Relaxed crystal structures

Zn2In2Se5 (P63/mmc), relaxed in r2SCAN+rVV10:
{"group": "P6_3/mmc", "cell": {"a": 3.975, "c": 34.736}, "sites": [["Zn", "4f", "1/3", "2/3", 0.0267], ["In", "4f", "1/3", "2/3", 0.1964], ["Se", "2b", 0, 0, 0.25], ["Se", "4f", "1/3", "2/3", 0.549], ["Se", "4f", "1/3", "2/3", 0.6582]]}

Zn2In2Se5 (C2), relaxed in r2SCAN+rVV10:
{"group": "C2", "cell": {"a": 5.705, "b": 28.703, "c": 5.682, "beta": 89.79}, "sites": [["Zn", "2a", 0, 0, 0], ["Zn", "2b", 0, 0.4997, 0.5], ["Zn", "2a", 0, 0.6047, 0], ["In", "2b", 0, 0.1045, 0.5], ["In", "2b", 0, 0.706, 0.5], ["In", "2a", 0, 0.806, 0], ["Zn", "2b", 0, 0.3055, 0.5], ["In", "2a", 0, 0.4069, 0], ["Se", "4c", 0.2613, 0.0512, 0.239], ["Se", "4c", 0.7625, 0.1567, 0.2159], ["Se", "4c", 0.2147, 0.252, 0.2348], ["Se", "4c", 0.7372, 0.3579, 0.285], ["Se", "4c", 0.2746, 0.4535, 0.2739]]}

Zn2In2Se5 (Pm), relaxed in r2SCAN+rVV10:
{"group": "Pm", "cell": {"a": 6.962, "b": 4.018, "c": 16.307, "beta": 90.02}, "sites": [["Se", "1a", 0.985, 0, 0.1], ["Se", "1b", 0.5225, 0.5, 0.096], ["In", "1a", 0.3304, 0, 0.1514], ["Zn", "1b", 0.8446, 0.5, 0.1598], ["Se", "1a", 0.3394, 0, 0.3135], ["Se", "1b", 0.84, 0.5, 0.3118], ["In", "1a", 0.6766, 0, 0.402], ["In", "1b", 0.1697, 0.5, 0.4035], ["Se", "1a", 0.0069, 0, 0.4937], ["Se", "1b", 0.506, 0.5, 0.492], ["Zn", "1a", 0.013, 0, 0.6431], ["Zn", "1b", 0.4998, 0.5, 0.6416], ["Se", "1a", 0.3415, 0, 0.6935], ["Se", "1b", 0.8384, 0.5, 0.6884], ["Zn", "1a", 0.3342, 0, 0.8454], ["In", "1b", 0.8474, 0.5, 0.8514], ["Se", "1a", 0.6572, 0, 0.9079], ["Se", "1b", 0.1917, 0.5, 0.9043]]}

Zn2In2Se5 (P3m1), relaxed in r2SCAN+rVV10:
{"group": "P3m1", "cell": {"a": 4.033, "c": 15.875}, "sites": [["Se", "1a", 0, 0, 0.09], ["In", "1b", "1/3", "2/3", 0.1629], ["Se", "1b", "1/3", "2/3", 0.3266], ["In", "1c", "2/3", "1/3", 0.4246], ["Se", "1a", 0, 0, 0.5122], ["Zn", "1a", 0, 0, 0.6735], ["Se", "1b", "1/3", "2/3", 0.7151], ["Zn", "1b", "1/3", "2/3", 0.8764], ["Se", "1c", "2/3", "1/3", 0.9214]]}

Zn2In2Se5 (Pc), relaxed in r2SCAN+rVV10:
{"group": "Pc", "cell": {"a": 16.294, "b": 8.037, "c": 6.957, "beta": 90.03}, "sites": [["Se", "2a", 0.096, 0.1383, 0.991], ["Se", "2a", 0.1001, 0.6095, 0.0144], ["In", "2a", 0.1519, 0.1324, 0.3391], ["Zn", "2a", 0.1599, 0.6194, 0.3338], ["Se", "2a", 0.314, 0.124, 0.3365], ["Se", "2a", 0.3118, 0.626, 0.3356], ["In", "2a", 0.4048, 0.1283, 0.6719], ["In", "2a", 0.4015, 0.6221, 0.6672], ["Se", "2a", 0.4932, 0.1249, 0.006], ["Se", "2a", 0.4935, 0.6246, 0.0001], ["Zn", "2a", 0.643, 0.1202, 0.0065], ["Zn", "2a", 0.643, 0.6296, 0.0004], ["Se", "2a", 0.6941, 0.1243, 0.3363], ["Se", "2a", 0.6892, 0.6258, 0.3375], ["Zn", "2a", 0.8461, 0.1187, 0.3393], ["In", "2a", 0.8524, 0.6328, 0.3339], ["Se", "2a", 0.9057, 0.1104, 0.6589], ["Se", "2a", 0.9084, 0.6375, 0.6817]]}

Zn2In2Se5 (I-4), relaxed in r2SCAN+rVV10:
{"group": "I-4", "cell": {"a": 8.05, "c": 57.395}, "sites": [["In", "2a", 0, 0, 0], ["In", "2b", 0, 0, 0.5], ["Zn", "4f", 0, 0.5, 0], ["In", "8g", 0.2498, 0.7505, 0.0503], ["Zn", "4e", 0, 0, 0.101], ["Zn", "4e", 0, 0, 0.6003], ["In", "4f", 0, 0.5, 0.1006], ["In", "4f", 0, 0.5, 0.6007], ["In", "8g", 0.2588, 0.2533, 0.1509], ["In", "4e", 0, 0, 0.1991], ["Zn", "4e", 0, 0, 0.6997], ["Zn", "4f", 0, 0.5, 0.2005], ["Zn", "4f", 0, 0.5, 0.6988], ["Zn", "8g", 0.2439, 0.2562, 0.25], ["Se", "8g", 0.2607, 0.0246, 0.0264], ["Se", "8g", 0.7607, 0.524, 0.0265], ["Se", "8g", 0.5247, 0.74, 0.0741], ["Se", "8g", 0.0239, 0.2385, 0.0743], ["Se", "8g", 0.2404, 0.9776, 0.1273], ["Se", "8g", 0.7386, 0.4733, 0.1269], ["Se", "8g", 0.4761, 0.7492, 0.176], ["Se", "8g", 0.9772, 0.2628, 0.1739], ["Se", "8g", 0.2595, 0.0003, 0.2264], ["Se", "8g", 0.7498, 0.5002, 0.2251]]}

Zn2In2Se5 (C2), relaxed in r2SCAN+rVV10:
{"group": "I2", "cell": {"a": 9.12, "b": 5.676, "c": 9.002, "beta": 89.48}, "sites": [["Zn", "4c", 0.2084, 0, 0.3906], ["In", "4c", 0.4031, 0.0297, 0.7913], ["Se", "2b", 0, 0.2395, 0.5], ["Se", "4c", 0.1854, 0.2474, 0.9169], ["Se", "4c", 0.3934, 0.2883, 0.318]]}

Zn2In2Se5 (C2), relaxed in r2SCAN+rVV10:
{"group": "C2", "cell": {"a": 12.713, "b": 5.711, "c": 12.834, "beta": 89.36}, "sites": [["Zn", "2a", 0, 0, 0], ["In", "4c", 0.3, 0.0012, 0.1006], ["In", "4c", 0.9053, 0.0091, 0.3002], ["Zn", "4c", 0.1968, -0.0003, 0.3983], ["Zn", "2b", 0, 0.4688, 0.5], ["Se", "4c", 0.1388, 0.2645, 0.0619], ["Se", "4c", 0.4668, 0.2379, 0.149], ["Se", "4c", 0.7353, 0.2345, 0.2526], ["Se", "4c", 0.0618, 0.2727, 0.3447], ["Se", "4c", 0.3498, 0.2337, 0.4556]]}

Zn2In2Se5 (C2), relaxed in r2SCAN+rVV10:
{"group": "C2", "cell": {"a": 12.699, "b": 5.723, "c": 51.264, "beta": 89.37}, "sites": [["Zn", "2a", 0, 0, 0], ["In", "4c", 0.3001, -0.0004, 0.0252], ["In", "4c", 0.9016, -0.0004, 0.0754], ["Zn", "4c", 0.2018, 0, 0.1007], ["In", "4c", 0.5019, -0.0004, 0.1259], ["In", "4c", 0.1034, -0.0004, 0.1761], ["Zn", "4c", 0.4036, -0.0001, 0.2013], ["In", "4c", 0.7037, -0.0004, 0.2265], ["In", "4c", 0.3051, -0.0007, 0.2767], ["Zn", "4c", 0.6053, -0.0006, 0.3019], ["In", "4c", 0.9052, 0.0004, 0.3272], ["In", "4c", 0.5107, 0.0091, 0.3769], ["Zn", "4c", 0.8015, -0.005, 0.4019], ["Zn", "4c", 0.1093, 0.9803, 0.4265], ["Zn", "4c", 0.403, 0.9944, 0.4516], ["Zn", "4c", 0.7019, 0.9902, 0.4756], ["Zn", "2b", 0, 0.9923, 0.5], ["Se", "4c", 0.1391, 0.2634, 0.0155], ["Se", "4c", 0.4668, 0.2373, 0.0372], ["Se", "4c", 0.7349, 0.2373, 0.0634], ["Se", "4c", 0.0627, 0.2634, 0.0852], ["Se", "4c", 0.3408, 0.2634, 0.1161], ["Se", "4c", 0.6686, 0.2373, 0.1379], ["Se", "4c", 0.9367, 0.2372, 0.1641], ["Se", "4c", 0.2645, 0.2633, 0.1858], ["Se", "4c", 0.5426, 0.2633, 0.2168], ["Se", "4c", 0.8704, 0.2373, 0.2385], ["Se", "4c", 0.1385, 0.2369, 0.2647], ["Se", "4c", 0.4662, 0.2633, 0.2865], ["Se", "4c", 0.7441, 0.2634, 0.3174], ["Se", "4c", 0.0722, 0.2373, 0.3392], ["Se", "4c", 0.3404, 0.2331, 0.3651], ["Se", "4c", 0.6677, 0.2703, 0.3882], ["Se", "4c", 0.9554, 0.231, 0.4157], ["Se", "4c", 0.2546, 0.2409, 0.439], ["Se", "4c", 0.553, 0.2396, 0.4636], ["Se", "4c", 0.8506, 0.2396, 0.4878]]}

Zn2In2Se5 (P21), relaxed in r2SCAN+rVV10:
{"group": "P2_1", "cell": {"a": 10.644, "b": 6.625, "c": 14.014, "beta": 109.34}, "sites": [["Zn", "2a", 0.2959, 0, 0.031], ["In", "2a", 0.6956, 0.0021, 0.1335], ["In", "2a", 0.4903, 0.0095, 0.3329], ["Zn", "2a", 0.8969, -0.0081, 0.4314], ["Zn", "2a", 0.3131, -0.014, 0.5311], ["Zn", "2a", 0.6924, 0.0096, 0.6329], ["In", "2a", 0.0969, 0.0038, 0.7352], ["In", "2a", 0.8982, 0.0027, 0.9321], ["Se", "2a", 0.3185, 0.37, 0.0439], ["Se", "2a", 0.6816, 0.395, 0.1305], ["Se", "2a", 0.112, 0.3462, 0.2405], ["Se", "2a", 0.4995, 0.397, 0.324], ["Se", "2a", 0.897, 0.367, 0.4395], ["Se", "2a", 0.2953, 0.3649, 0.5282], ["Se", "2a", 0.7203, 0.3733, 0.6385], ["Se", "2a", 0.0816, 0.3957, 0.7298], ["Se", "2a", 0.5115, 0.3466, 0.8372], ["Se", "2a", 0.8937, 0.3947, 0.919]]}

Zn2In2Se5 (Pc), relaxed in r2SCAN+rVV10:
{"group": "Pc", "cell": {"a": 16.537, "b": 8.039, "c": 6.959, "beta": 81.94}, "sites": [["Se", "2a", 0.095, 0.1384, 0.9593], ["Se", "2a", 0.0984, 0.6094, 0.981], ["In", "2a", 0.1499, 0.1323, 0.289], ["Zn", "2a", 0.158, 0.6194, 0.2803], ["Se", "2a", 0.3114, 0.1242, 0.232], ["Se", "2a", 0.3092, 0.6258, 0.2316], ["In", "2a", 0.4016, 0.1283, 0.537], ["In", "2a", 0.3985, 0.6221, 0.5335], ["Se", "2a", 0.4896, 0.1249, 0.8417], ["Se", "2a", 0.49, 0.6246, 0.8358], ["Zn", "2a", 0.6387, 0.1202, 0.7925], ["Zn", "2a", 0.6387, 0.6296, 0.786], ["Se", "2a", 0.6897, 0.1242, 0.1052], ["Se", "2a", 0.6845, 0.6259, 0.1077], ["Zn", "2a", 0.8409, 0.1188, 0.0578], ["In", "2a", 0.8469, 0.6324, 0.0497], ["Se", "2a", 0.9002, 0.1106, 0.3577], ["Se", "2a", 0.9022, 0.6375, 0.3787]]}

Zn2In2Se5 (C2), relaxed in r2SCAN+rVV10:
{"group": "C2", "cell": {"a": 12.705, "b": 5.719, "c": 25.646, "beta": 90.64}, "sites": [["Zn", "2a", 0, 0, 0], ["Zn", "2b", 0, 0.003, 0.5], ["Zn", "4c", 0.1023, 0.4984, 0.9011], ["Zn", "4c", 0.2017, 0.0023, 0.2989], ["Zn", "4c", 0.2057, 0.4821, 0.0495], ["In", "4c", 0.0014, 0.5032, 0.2483], ["In", "4c", 0.0985, 0.0024, 0.6508], ["In", "4c", 0.107, 0.012, 0.1489], ["In", "4c", 0.1999, 0.5026, 0.5504], ["Se", "4c", 0.0332, 0.7402, 0.5744], ["Se", "4c", 0.0519, 0.7339, 0.0713], ["Se", "4c", 0.0625, 0.2664, 0.3296], ["Se", "4c", 0.0633, 0.2361, 0.8277], ["Se", "4c", 0.1391, 0.2664, 0.4691], ["Se", "4c", 0.1493, 0.2436, 0.9752], ["Se", "4c", 0.1596, 0.7664, 0.7322], ["Se", "4c", 0.1685, 0.74, 0.2244], ["Se", "4c", 0.2348, 0.7398, 0.3733], ["Se", "4c", 0.2361, 0.7734, 0.8738]]}
